Relaxed structures from a DFT study of these cases:
- a 2-atom Ag cluster on bare θ-TaN(0001), ending in Ta
- a single Ag adatom on bare θ-TaN(0001), ending in Ta
- a 3-atom Ag cluster on bare θ-TaN(0001), ending in Ta
- a 4-atom Ag cluster on bare θ-TaN(0001), ending in Ta
- a 5-atom Ag cluster on bare θ-TaN(0001), ending in Ta
- a 6-atom Ag cluster on bare θ-TaN(0001), ending in Ta

They can include metastable forms and reference structures, such as a clean host or a free molecule. Learned potentials proposed many of the starting structures, and made any amorphous part.

A slab (AgN36Ta48), relaxed in PBEsol with the first 36 atoms held:
85
Lattice="10.1499 0 0 -5.0749 8.79 0 0 0 27.1" pbc="T T F"
Ta 0 0 2
Ta 5.075 0 2
Ta 2.537 1.465 2
Ta 7.612 1.465 2
Ta 0 2.93 2
Ta 5.075 2.93 2
Ta -2.538 4.395 2
Ta 2.537 4.395 2
Ta 0 5.86 2
Ta 5.075 5.86 2
Ta -2.538 7.325 2
Ta 2.537 7.325 2
N 3.383 0 3.44
N 8.458 0 3.44
N 0.846 1.465 3.44
N 5.921 1.465 3.44
N -1.692 2.93 3.44
N 3.383 2.93 3.44
N 0.846 4.395 3.44
N 5.921 4.395 3.44
N -1.692 5.86 3.44
N 3.383 5.86 3.44
N -4.229 7.325 3.44
N 0.846 7.325 3.44
Ta 0 0 4.88
Ta 5.075 0 4.88
Ta 2.537 1.465 4.88
Ta 7.612 1.465 4.88
Ta 0 2.93 4.88
Ta 5.075 2.93 4.88
Ta -2.538 4.395 4.88
Ta 2.537 4.395 4.88
Ta 0 5.86 4.88
Ta 5.075 5.86 4.88
Ta -2.538 7.325 4.88
Ta 2.537 7.325 4.88
N 3.383 -0.001 6.319
N 8.459 0 6.316
N 0.846 1.464 6.317
N 5.92 1.464 6.317
N -1.692 2.93 6.317
N 3.383 2.929 6.317
N 0.845 4.396 6.316
N 5.92 4.394 6.317
N -1.692 5.86 6.317
N 3.383 5.86 6.317
N -4.229 7.325 6.317
N 0.845 7.325 6.317
Ta 0.001 0 7.758
Ta 5.074 0 7.759
Ta 2.538 1.464 7.759
Ta 7.614 1.464 7.755
Ta 0 2.932 7.755
Ta 5.074 2.928 7.758
Ta 2.536 4.396 7.755
Ta 7.611 4.394 7.755
Ta -0.001 5.861 7.758
Ta 5.074 5.858 7.755
Ta -2.537 7.326 7.76
Ta 2.539 7.326 7.755
N 0.838 1.47 9.164
N 5.928 1.467 9.164
N 3.381 2.937 9.164
N 8.458 2.929 9.162
N 0.841 4.4 9.165
N 5.916 4.388 9.165
N -1.694 5.85 9.164
N 3.382 5.859 9.162
N 0.853 7.321 9.164
N 5.912 7.318 9.165
N -1.693 8.788 9.182
N 3.39 8.788 9.165
Ta 2.518 1.495 10.616
Ta 7.615 1.462 10.615
Ta -0.002 2.932 10.614
Ta 5.075 2.93 10.624
Ta 2.533 4.396 10.615
Ta 7.608 4.391 10.616
Ta 0 5.859 10.623
Ta 5.073 5.854 10.616
Ta -2.556 7.293 10.618
Ta 2.541 7.325 10.614
Ta 0.035 8.789 10.616
Ta 5.073 8.789 10.623
Ag 3.384 0.002 12.775

A slab (AgN36Ta48, net moment 7.7 μB), relaxed in r2SCAN+rVV10 with the first 36 atoms held:
85
Lattice="10.1499 0 0 -5.0749 8.79 0 0 0 27.1" pbc="T T F"
Ta 0 0 2
Ta 5.075 0 2
Ta 2.537 1.465 2
Ta 7.612 1.465 2
Ta 0 2.93 2
Ta 5.075 2.93 2
Ta -2.538 4.395 2
Ta 2.537 4.395 2
Ta 0 5.86 2
Ta 5.075 5.86 2
Ta -2.538 7.325 2
Ta 2.537 7.325 2
N 3.383 0 3.44
N 8.458 0 3.44
N 0.846 1.465 3.44
N 5.921 1.465 3.44
N -1.692 2.93 3.44
N 3.383 2.93 3.44
N 0.846 4.395 3.44
N 5.921 4.395 3.44
N -1.692 5.86 3.44
N 3.383 5.86 3.44
N -4.229 7.325 3.44
N 0.846 7.325 3.44
Ta 0 0 4.88
Ta 5.075 0 4.88
Ta 2.537 1.465 4.88
Ta 7.612 1.465 4.88
Ta 0 2.93 4.88
Ta 5.075 2.93 4.88
Ta -2.538 4.395 4.88
Ta 2.537 4.395 4.88
Ta 0 5.86 4.88
Ta 5.075 5.86 4.88
Ta -2.538 7.325 4.88
Ta 2.537 7.325 4.88
N 3.383 0 6.325
N 8.459 0 6.322
N 0.846 1.465 6.323
N 5.92 1.465 6.323
N -1.692 2.93 6.323
N 3.383 2.93 6.323
N 0.845 4.396 6.322
N 5.92 4.394 6.322
N -1.692 5.861 6.323
N 3.383 5.86 6.323
N -4.229 7.325 6.323
N 0.845 7.325 6.323
Ta 0.001 0 7.769
Ta 5.074 0 7.771
Ta 2.538 1.464 7.771
Ta 7.613 1.465 7.767
Ta -0.001 2.931 7.767
Ta 5.074 2.929 7.769
Ta 2.536 4.396 7.767
Ta 7.611 4.394 7.767
Ta -0.001 5.861 7.769
Ta 5.074 5.859 7.767
Ta -2.537 7.326 7.771
Ta 2.538 7.325 7.767
N 3.383 0 9.199
N 8.463 0 9.182
N 0.839 1.47 9.18
N 5.928 1.468 9.18
N -1.692 2.93 9.18
N 3.382 2.938 9.18
N 0.843 4.4 9.182
N 5.918 4.391 9.182
N -1.693 5.852 9.18
N 3.383 5.86 9.18
N 0.853 7.322 9.18
N 5.914 7.32 9.18
Ta 5.111 0 10.644
Ta 2.519 1.497 10.644
Ta 7.614 1.463 10.645
Ta 0 2.933 10.645
Ta 2.535 4.396 10.645
Ta 7.61 4.394 10.645
Ta 5.075 5.858 10.645
Ta -2.556 7.294 10.644
Ta 2.539 7.327 10.645
Ta 10.147 0 10.652
Ta 5.076 2.933 10.652
Ta 0.001 5.858 10.652
Ag 3.384 0.001 12.825

A slab (AgN36Ta48), relaxed in RPBE with the first 36 atoms held:
85
Lattice="10.1499 0 0 -5.0749 8.79 0 0 0 27.1" pbc="T T F"
Ta 0 0 2
Ta 5.075 0 2
Ta 2.537 1.465 2
Ta 7.612 1.465 2
Ta 0 2.93 2
Ta 5.075 2.93 2
Ta -2.538 4.395 2
Ta 2.537 4.395 2
Ta 0 5.86 2
Ta 5.075 5.86 2
Ta -2.538 7.325 2
Ta 2.537 7.325 2
N 3.383 0 3.44
N 8.458 0 3.44
N 0.846 1.465 3.44
N 5.921 1.465 3.44
N -1.692 2.93 3.44
N 3.383 2.93 3.44
N 0.846 4.395 3.44
N 5.921 4.395 3.44
N -1.692 5.86 3.44
N 3.383 5.86 3.44
N -4.229 7.325 3.44
N 0.846 7.325 3.44
Ta 0 0 4.88
Ta 5.075 0 4.88
Ta 2.537 1.465 4.88
Ta 7.612 1.465 4.88
Ta 0 2.93 4.88
Ta 5.075 2.93 4.88
Ta -2.538 4.395 4.88
Ta 2.537 4.395 4.88
Ta 0 5.86 4.88
Ta 5.075 5.86 4.88
Ta -2.538 7.325 4.88
Ta 2.537 7.325 4.88
N 3.383 0 6.347
N 8.459 0 6.345
N 0.846 1.465 6.346
N 5.92 1.465 6.346
N -1.692 2.93 6.345
N 3.383 2.929 6.346
N 0.845 4.396 6.345
N 5.92 4.394 6.345
N -1.692 5.861 6.345
N 3.383 5.86 6.345
N -4.229 7.325 6.346
N 0.845 7.326 6.346
Ta 0.001 0 7.813
Ta 5.074 0 7.815
Ta 2.538 1.464 7.815
Ta 7.613 1.464 7.811
Ta 0 2.931 7.811
Ta 5.074 2.929 7.813
Ta 2.536 4.396 7.811
Ta 7.611 4.394 7.811
Ta -0.001 5.861 7.813
Ta 5.074 5.859 7.811
Ta -2.537 7.326 7.815
Ta 2.539 7.326 7.811
N 8.464 0 9.248
N 0.84 1.47 9.248
N 5.928 1.468 9.248
N -1.692 2.93 9.245
N 3.382 2.938 9.248
N 0.842 4.401 9.248
N 5.918 4.39 9.248
N -1.693 5.853 9.248
N 3.383 5.86 9.245
N 0.853 7.323 9.248
N 5.915 7.32 9.248
N 3.383 0 9.263
Ta 5.107 0 10.732
Ta 10.148 0 10.737
Ta 2.521 1.493 10.732
Ta 7.616 1.464 10.728
Ta -0.001 2.934 10.729
Ta 5.076 2.931 10.737
Ta 2.534 4.398 10.728
Ta 7.609 4.393 10.729
Ta 0 5.859 10.737
Ta 5.074 5.856 10.729
Ta -2.554 7.297 10.732
Ta 2.541 7.327 10.729
Ag 3.384 0.001 13

A slab (Ag2N36Ta48), relaxed in PBEsol with the first 36 atoms held:
86
Lattice="10.1499 0 0 -5.0749 8.79 0 0 0 27.1" pbc="T T F"
Ta 0 0 2
Ta 5.075 0 2
Ta 2.537 1.465 2
Ta 7.612 1.465 2
Ta 0 2.93 2
Ta 5.075 2.93 2
Ta -2.538 4.395 2
Ta 2.537 4.395 2
Ta 0 5.86 2
Ta 5.075 5.86 2
Ta -2.538 7.325 2
Ta 2.537 7.325 2
N 3.383 0 3.44
N 8.458 0 3.44
N 0.846 1.465 3.44
N 5.921 1.465 3.44
N -1.692 2.93 3.44
N 3.383 2.93 3.44
N 0.846 4.395 3.44
N 5.921 4.395 3.44
N -1.692 5.86 3.44
N 3.383 5.86 3.44
N -4.229 7.325 3.44
N 0.846 7.325 3.44
Ta 0 0 4.88
Ta 5.075 0 4.88
Ta 2.537 1.465 4.88
Ta 7.612 1.465 4.88
Ta 0 2.93 4.88
Ta 5.075 2.93 4.88
Ta -2.538 4.395 4.88
Ta 2.537 4.395 4.88
Ta 0 5.86 4.88
Ta 5.075 5.86 4.88
Ta -2.538 7.325 4.88
Ta 2.537 7.325 4.88
N 3.384 -0.001 6.317
N 8.458 0 6.317
N 0.845 1.466 6.317
N 5.92 1.464 6.317
N -1.692 2.93 6.317
N 3.383 2.931 6.317
N 0.845 4.397 6.318
N 5.921 4.395 6.317
N -1.691 5.86 6.32
N 3.384 5.86 6.317
N -4.228 7.325 6.317
N 0.845 7.325 6.32
Ta 0.001 0.001 7.754
Ta 2.536 1.468 7.753
Ta 7.611 1.463 7.756
Ta -0.002 2.931 7.757
Ta 5.073 2.929 7.754
Ta -2.538 4.394 7.757
Ta 2.538 4.397 7.757
Ta -0.001 5.862 7.762
Ta 5.078 5.86 7.756
Ta -2.535 7.324 7.76
Ta 2.538 7.324 7.757
Ta -0.001 8.788 7.76
N 3.375 0.013 9.165
N 8.467 0.002 9.161
N 0.843 1.472 9.162
N 5.916 1.466 9.164
N 3.379 2.936 9.162
N 8.455 2.916 9.164
N 0.85 4.388 9.167
N 5.914 4.389 9.161
N -1.698 5.854 9.182
N 3.398 5.856 9.164
N -4.228 7.33 9.164
N 0.854 7.328 9.182
Ta 0.007 0.003 10.616
Ta 5.06 0.035 10.625
Ta 2.532 1.474 10.612
Ta 7.605 1.458 10.625
Ta -0.007 2.929 10.624
Ta 5.069 2.926 10.615
Ta 2.542 4.4 10.624
Ta 7.59 4.357 10.611
Ta 0.016 5.833 10.624
Ta 5.085 5.862 10.625
Ta 2.582 7.326 10.611
Ta -2.561 7.355 10.625
Ag -1.688 5.863 12.791
Ag 0.84 7.328 12.791

A slab (Ag2N36Ta48), relaxed in PBEsol with the first 36 atoms held:
86
Lattice="10.1499 0 0 -5.0749 8.79 0 0 0 27.1" pbc="T T F"
Ta 0 0 2
Ta 5.075 0 2
Ta 2.537 1.465 2
Ta 7.612 1.465 2
Ta 0 2.93 2
Ta 5.075 2.93 2
Ta -2.538 4.395 2
Ta 2.537 4.395 2
Ta 0 5.86 2
Ta 5.075 5.86 2
Ta -2.538 7.325 2
Ta 2.537 7.325 2
N 3.383 0 3.44
N 8.458 0 3.44
N 0.846 1.465 3.44
N 5.921 1.465 3.44
N -1.692 2.93 3.44
N 3.383 2.93 3.44
N 0.846 4.395 3.44
N 5.921 4.395 3.44
N -1.692 5.86 3.44
N 3.383 5.86 3.44
N -4.229 7.325 3.44
N 0.846 7.325 3.44
Ta 0 0 4.88
Ta 5.075 0 4.88
Ta 2.537 1.465 4.88
Ta 7.612 1.465 4.88
Ta 0 2.93 4.88
Ta 5.075 2.93 4.88
Ta -2.538 4.395 4.88
Ta 2.537 4.395 4.88
Ta 0 5.86 4.88
Ta 5.075 5.86 4.88
Ta -2.538 7.325 4.88
Ta 2.537 7.325 4.88
N 3.384 0 6.317
N 8.457 0 6.318
N 0.845 1.465 6.317
N 5.921 1.464 6.318
N -1.692 2.93 6.318
N 3.384 2.93 6.316
N 0.845 4.395 6.317
N 5.921 4.395 6.317
N -1.692 5.859 6.317
N 3.382 5.861 6.317
N -4.23 7.326 6.316
N 0.845 7.324 6.319
Ta -0.002 0.001 7.758
Ta 2.539 1.465 7.754
Ta 7.613 1.466 7.756
Ta 0 2.93 7.758
Ta 5.077 2.929 7.758
Ta -2.538 4.395 7.758
Ta 2.538 4.394 7.754
Ta -0.001 5.859 7.758
Ta 5.074 5.862 7.754
Ta -2.539 7.326 7.754
Ta 2.536 7.324 7.759
Ta 0 8.788 7.759
N 0.856 1.461 9.166
N 5.911 1.463 9.168
N -1.687 2.938 9.176
N 3.39 2.931 9.165
N 0.852 4.395 9.165
N 5.912 4.402 9.166
N -1.695 5.865 9.165
N 3.385 5.854 9.162
N -4.231 7.331 9.165
N 0.839 7.313 9.171
N -1.698 8.789 9.162
N 3.386 8.78 9.168
Ta 2.543 1.465 10.614
Ta 7.604 1.452 10.605
Ta 0.035 2.932 10.621
Ta 5.07 2.937 10.628
Ta -2.554 4.426 10.621
Ta 2.543 4.392 10.614
Ta -0.006 5.85 10.629
Ta 5.072 5.865 10.614
Ta -2.543 7.328 10.614
Ta 2.536 7.308 10.628
Ta -5.067 8.789 10.628
Ta -0.014 8.78 10.628
Ag 6.836 0.122 12.842
Ag 8.408 2.843 12.786

A slab (Ag2N36Ta48, net moment 7.1 μB), relaxed in r2SCAN+rVV10 with the first 36 atoms held:
86
Lattice="10.1499 0 0 -5.0749 8.79 0 0 0 27.1" pbc="T T F"
Ta 0 0 2
Ta 5.075 0 2
Ta 2.537 1.465 2
Ta 7.612 1.465 2
Ta 0 2.93 2
Ta 5.075 2.93 2
Ta -2.538 4.395 2
Ta 2.537 4.395 2
Ta 0 5.86 2
Ta 5.075 5.86 2
Ta -2.538 7.325 2
Ta 2.537 7.325 2
N 3.383 0 3.44
N 8.458 0 3.44
N 0.846 1.465 3.44
N 5.921 1.465 3.44
N -1.692 2.93 3.44
N 3.383 2.93 3.44
N 0.846 4.395 3.44
N 5.921 4.395 3.44
N -1.692 5.86 3.44
N 3.383 5.86 3.44
N -4.229 7.325 3.44
N 0.846 7.325 3.44
Ta 0 0 4.88
Ta 5.075 0 4.88
Ta 2.537 1.465 4.88
Ta 7.612 1.465 4.88
Ta 0 2.93 4.88
Ta 5.075 2.93 4.88
Ta -2.538 4.395 4.88
Ta 2.537 4.395 4.88
Ta 0 5.86 4.88
Ta 5.075 5.86 4.88
Ta -2.538 7.325 4.88
Ta 2.537 7.325 4.88
N 3.383 -0.001 6.323
N 8.458 0 6.322
N 0.845 1.466 6.322
N 5.92 1.464 6.323
N -1.692 2.929 6.322
N 3.382 2.931 6.322
N 0.845 4.396 6.324
N 5.921 4.395 6.322
N -1.691 5.86 6.325
N 3.384 5.86 6.322
N -4.228 7.325 6.323
N 0.845 7.325 6.325
Ta 0.001 0.001 7.766
Ta 2.536 1.468 7.765
Ta 7.611 1.463 7.767
Ta -0.002 2.931 7.768
Ta 5.073 2.929 7.766
Ta -2.537 4.394 7.768
Ta 2.537 4.396 7.768
Ta -0.001 5.862 7.774
Ta 5.077 5.86 7.767
Ta -2.536 7.324 7.771
Ta 2.538 7.324 7.768
Ta -0.001 8.788 7.771
N 3.377 0.011 9.181
N 8.465 0.001 9.179
N 0.843 1.47 9.181
N 5.917 1.466 9.181
N 3.38 2.935 9.181
N 8.455 2.918 9.18
N 0.848 4.39 9.184
N 5.916 4.389 9.179
N -1.698 5.855 9.198
N 3.395 5.856 9.18
N -4.228 7.328 9.181
N 0.852 7.328 9.198
Ta 2.534 1.47 10.641
Ta 5.072 2.924 10.645
Ta 7.593 4.359 10.637
Ta 2.578 7.324 10.637
Ta -5.069 8.789 10.645
Ta 5.062 0.035 10.651
Ta 7.609 1.461 10.653
Ta -0.006 2.931 10.652
Ta 2.54 4.4 10.652
Ta 0.014 5.835 10.653
Ta 5.079 5.861 10.653
Ta -2.562 7.354 10.652
Ag -1.697 5.861 12.847
Ag 0.847 7.332 12.847

A slab (Ag2N36Ta48), relaxed in RPBE with the first 36 atoms held:
86
Lattice="10.1499 0 0 -5.0749 8.79 0 0 0 27.1" pbc="T T F"
Ta 0 0 2
Ta 5.075 0 2
Ta 2.537 1.465 2
Ta 7.612 1.465 2
Ta 0 2.93 2
Ta 5.075 2.93 2
Ta -2.538 4.395 2
Ta 2.537 4.395 2
Ta 0 5.86 2
Ta 5.075 5.86 2
Ta -2.538 7.325 2
Ta 2.537 7.325 2
N 3.383 0 3.44
N 8.458 0 3.44
N 0.846 1.465 3.44
N 5.921 1.465 3.44
N -1.692 2.93 3.44
N 3.383 2.93 3.44
N 0.846 4.395 3.44
N 5.921 4.395 3.44
N -1.692 5.86 3.44
N 3.383 5.86 3.44
N -4.229 7.325 3.44
N 0.846 7.325 3.44
Ta 0 0 4.88
Ta 5.075 0 4.88
Ta 2.537 1.465 4.88
Ta 7.612 1.465 4.88
Ta 0 2.93 4.88
Ta 5.075 2.93 4.88
Ta -2.538 4.395 4.88
Ta 2.537 4.395 4.88
Ta 0 5.86 4.88
Ta 5.075 5.86 4.88
Ta -2.538 7.325 4.88
Ta 2.537 7.325 4.88
N 8.458 0 6.345
N 0.845 1.466 6.345
N 5.92 1.464 6.345
N -1.692 2.929 6.345
N 3.382 2.931 6.345
N 0.844 4.397 6.347
N 5.921 4.395 6.345
N -1.691 5.861 6.348
N 3.384 5.86 6.345
N -4.228 7.325 6.345
N 0.845 7.324 6.348
N -1.691 8.789 6.345
Ta 0.001 0.001 7.809
Ta 2.536 1.467 7.808
Ta 7.611 1.463 7.811
Ta -0.002 2.931 7.812
Ta 5.073 2.929 7.809
Ta -2.537 4.395 7.811
Ta 2.537 4.397 7.812
Ta -0.001 5.862 7.82
Ta 5.077 5.86 7.811
Ta -2.535 7.324 7.815
Ta 2.538 7.324 7.811
Ta -0.001 8.788 7.815
N 3.377 0.011 9.249
N 8.466 0.002 9.244
N 0.843 1.47 9.245
N 5.916 1.465 9.248
N 3.379 2.935 9.245
N 8.455 2.918 9.247
N 5.915 4.389 9.244
N 3.395 5.856 9.247
N -4.228 7.329 9.248
N 0.848 4.39 9.255
N -1.696 5.856 9.265
N 0.852 7.327 9.265
Ta 0.006 0.003 10.728
Ta 5.063 0.03 10.739
Ta 2.533 1.472 10.724
Ta 7.608 1.46 10.737
Ta -0.005 2.928 10.737
Ta 5.069 2.926 10.728
Ta 2.541 4.398 10.737
Ta 7.592 4.36 10.722
Ta 5.082 5.861 10.737
Ta 2.577 7.325 10.722
Ta -2.557 7.35 10.739
Ta 0.012 5.839 10.751
Ag -1.74 5.831 13.028
Ag 0.895 7.353 13.028

A slab (Ag3N36Ta48), relaxed in PBEsol with the first 36 atoms held:
87
Lattice="10.1499 0 0 -5.0749 8.79 0 0 0 27.1" pbc="T T F"
Ta 0 0 2
Ta 5.075 0 2
Ta 2.537 1.465 2
Ta 7.612 1.465 2
Ta 0 2.93 2
Ta 5.075 2.93 2
Ta -2.538 4.395 2
Ta 2.537 4.395 2
Ta 0 5.86 2
Ta 5.075 5.86 2
Ta -2.538 7.325 2
Ta 2.537 7.325 2
N 3.383 0 3.44
N 8.458 0 3.44
N 0.846 1.465 3.44
N 5.921 1.465 3.44
N -1.692 2.93 3.44
N 3.383 2.93 3.44
N 0.846 4.395 3.44
N 5.921 4.395 3.44
N -1.692 5.86 3.44
N 3.383 5.86 3.44
N -4.229 7.325 3.44
N 0.846 7.325 3.44
Ta 0 0 4.88
Ta 5.075 0 4.88
Ta 2.537 1.465 4.88
Ta 7.612 1.465 4.88
Ta 0 2.93 4.88
Ta 5.075 2.93 4.88
Ta -2.538 4.395 4.88
Ta 2.537 4.395 4.88
Ta 0 5.86 4.88
Ta 5.075 5.86 4.88
Ta -2.538 7.325 4.88
Ta 2.537 7.325 4.88
N 3.382 0 6.32
N 8.461 0 6.318
N 0.846 1.464 6.32
N 5.922 1.465 6.316
N -1.693 2.931 6.316
N 3.382 2.928 6.318
N 0.845 4.396 6.316
N 5.92 4.394 6.316
N -1.693 5.862 6.318
N 3.382 5.859 6.316
N -4.229 7.326 6.32
N 0.847 7.325 6.316
Ta 0.003 0 7.762
Ta 5.078 0 7.754
Ta 2.536 1.462 7.762
Ta 7.615 1.466 7.755
Ta -0.002 2.933 7.754
Ta 5.074 2.927 7.755
Ta 2.535 4.393 7.755
Ta 7.61 4.397 7.755
Ta -0.001 5.863 7.755
Ta 5.073 5.857 7.754
Ta -2.539 7.328 7.762
Ta 2.54 7.324 7.755
N 3.398 0 9.18
N 8.458 0.001 9.165
N 0.838 1.478 9.18
N 5.934 1.469 9.161
N 3.383 2.93 9.165
N 8.449 2.941 9.161
N 0.842 4.409 9.161
N 5.917 4.382 9.161
N -1.691 5.86 9.165
N 3.373 5.85 9.161
N 0.859 7.322 9.161
N 5.913 7.313 9.18
Ta 5.124 0.001 10.605
Ta 10.114 0 10.632
Ta 2.555 1.497 10.632
Ta 7.623 1.47 10.624
Ta 5.073 2.919 10.624
Ta -0.024 2.973 10.605
Ta 2.529 4.388 10.624
Ta 7.604 4.403 10.624
Ta 5.05 5.818 10.605
Ta -0.002 5.872 10.624
Ta -2.519 7.294 10.632
Ta 2.548 7.322 10.624
Ag 3.377 0.001 12.813
Ag 0.85 1.46 12.813
Ag -4.226 7.33 12.813

A slab (Ag3N36Ta48), relaxed in PBEsol with the first 36 atoms held:
87
Lattice="10.1499 0 0 -5.0749 8.79 0 0 0 27.1" pbc="T T F"
Ta 0 0 2
Ta 5.075 0 2
Ta 2.537 1.465 2
Ta 7.612 1.465 2
Ta 0 2.93 2
Ta 5.075 2.93 2
Ta -2.538 4.395 2
Ta 2.537 4.395 2
Ta 0 5.86 2
Ta 5.075 5.86 2
Ta -2.538 7.325 2
Ta 2.537 7.325 2
N 3.383 0 3.44
N 8.458 0 3.44
N 0.846 1.465 3.44
N 5.921 1.465 3.44
N -1.692 2.93 3.44
N 3.383 2.93 3.44
N 0.846 4.395 3.44
N 5.921 4.395 3.44
N -1.692 5.86 3.44
N 3.383 5.86 3.44
N -4.229 7.325 3.44
N 0.846 7.325 3.44
Ta 0 0 4.88
Ta 5.075 0 4.88
Ta 2.537 1.465 4.88
Ta 7.612 1.465 4.88
Ta 0 2.93 4.88
Ta 5.075 2.93 4.88
Ta -2.538 4.395 4.88
Ta 2.537 4.395 4.88
Ta 0 5.86 4.88
Ta 5.075 5.86 4.88
Ta -2.538 7.325 4.88
Ta 2.537 7.325 4.88
N 3.383 0 6.319
N 8.46 -0.001 6.318
N 0.846 1.463 6.318
N 5.92 1.466 6.317
N -1.693 2.931 6.317
N 3.383 2.929 6.317
N 0.845 4.396 6.317
N 5.919 4.395 6.318
N -1.692 5.861 6.318
N 3.384 5.86 6.319
N -4.229 7.325 6.32
N 0.847 7.325 6.317
Ta 5.075 0.001 7.755
Ta 2.536 1.461 7.758
Ta 7.612 1.467 7.751
Ta -0.002 2.931 7.751
Ta 5.073 2.93 7.757
Ta -2.538 4.396 7.755
Ta 2.537 4.395 7.755
Ta 0.001 5.862 7.757
Ta 5.073 5.86 7.76
Ta -2.537 7.326 7.76
Ta 2.541 7.324 7.758
Ta -5.074 8.788 7.761
N 3.392 0.002 9.179
N 8.459 0.012 9.165
N 0.835 1.47 9.165
N 5.926 1.474 9.162
N -1.695 2.936 9.159
N 3.379 2.923 9.163
N 0.835 4.396 9.162
N 5.923 4.382 9.167
N -1.682 5.852 9.167
N 3.377 5.853 9.179
N -4.227 7.321 9.18
N 0.854 7.325 9.163
Ta -0.018 0.031 10.639
Ta 5.121 0.007 10.613
Ta 2.517 1.496 10.626
Ta 7.613 1.472 10.612
Ta -0.007 2.933 10.611
Ta 5.066 2.923 10.632
Ta -2.538 4.396 10.622
Ta 2.508 4.359 10.612
Ta 5.09 5.827 10.619
Ta 0.011 5.865 10.632
Ta -2.516 7.296 10.619
Ta 2.521 7.358 10.626
Ag 3.41 5.876 12.784
Ag -4.223 7.315 12.824
Ag -1.721 8.779 12.784

A slab (Ag3N36Ta48), relaxed in PBEsol with the first 36 atoms held:
87
Lattice="10.1499 0 0 -5.0749 8.79 0 0 0 27.1" pbc="T T F"
Ta 0 0 2
Ta 5.075 0 2
Ta 2.537 1.465 2
Ta 7.612 1.465 2
Ta 0 2.93 2
Ta 5.075 2.93 2
Ta -2.538 4.395 2
Ta 2.537 4.395 2
Ta 0 5.86 2
Ta 5.075 5.86 2
Ta -2.538 7.325 2
Ta 2.537 7.325 2
N 3.383 0 3.44
N 8.458 0 3.44
N 0.846 1.465 3.44
N 5.921 1.465 3.44
N -1.692 2.93 3.44
N 3.383 2.93 3.44
N 0.846 4.395 3.44
N 5.921 4.395 3.44
N -1.692 5.86 3.44
N 3.383 5.86 3.44
N -4.229 7.325 3.44
N 0.846 7.325 3.44
Ta 0 0 4.88
Ta 5.075 0 4.88
Ta 2.537 1.465 4.88
Ta 7.612 1.465 4.88
Ta 0 2.93 4.88
Ta 5.075 2.93 4.88
Ta -2.538 4.395 4.88
Ta 2.537 4.395 4.88
Ta 0 5.86 4.88
Ta 5.075 5.86 4.88
Ta -2.538 7.325 4.88
Ta 2.537 7.325 4.88
N 8.457 0.001 6.317
N 0.845 1.465 6.317
N 5.921 1.466 6.317
N -1.692 2.931 6.32
N 3.384 2.93 6.317
N 0.846 4.395 6.316
N 5.922 4.395 6.32
N -1.693 5.859 6.318
N 3.383 5.86 6.317
N -4.23 7.326 6.316
N 0.845 7.324 6.317
N -1.693 8.789 6.317
Ta -0.002 0.002 7.756
Ta 2.538 1.464 7.755
Ta 7.612 1.468 7.759
Ta 0.001 2.931 7.757
Ta 5.077 2.931 7.759
Ta 2.54 4.395 7.756
Ta 7.612 4.394 7.764
Ta 0 5.858 7.756
Ta 5.075 5.861 7.758
Ta -2.539 7.324 7.756
Ta 2.536 7.326 7.754
Ta -0.002 8.788 7.753
N 0.852 1.462 9.159
N 5.915 1.456 9.163
N -1.686 2.931 9.184
N 3.384 2.925 9.162
N 0.857 4.4 9.165
N 5.918 4.4 9.184
N -1.69 5.864 9.166
N 3.377 5.864 9.159
N -4.231 7.337 9.166
N 0.842 7.32 9.16
N -1.694 8.784 9.16
N 3.379 8.788 9.162
Ta 10.14 0.006 10.62
Ta 7.601 1.435 10.617
Ta 2.542 1.46 10.618
Ta 0.037 2.926 10.611
Ta 5.054 2.906 10.617
Ta -2.52 4.425 10.644
Ta 2.547 4.389 10.62
Ta 0.005 5.86 10.619
Ta 5.053 5.89 10.611
Ta -2.54 7.33 10.62
Ta 2.53 7.327 10.618
Ta -0.006 8.78 10.61
Ag -1.683 2.957 12.812
Ag 5.942 4.416 12.812
Ag -2.447 4.543 14.796
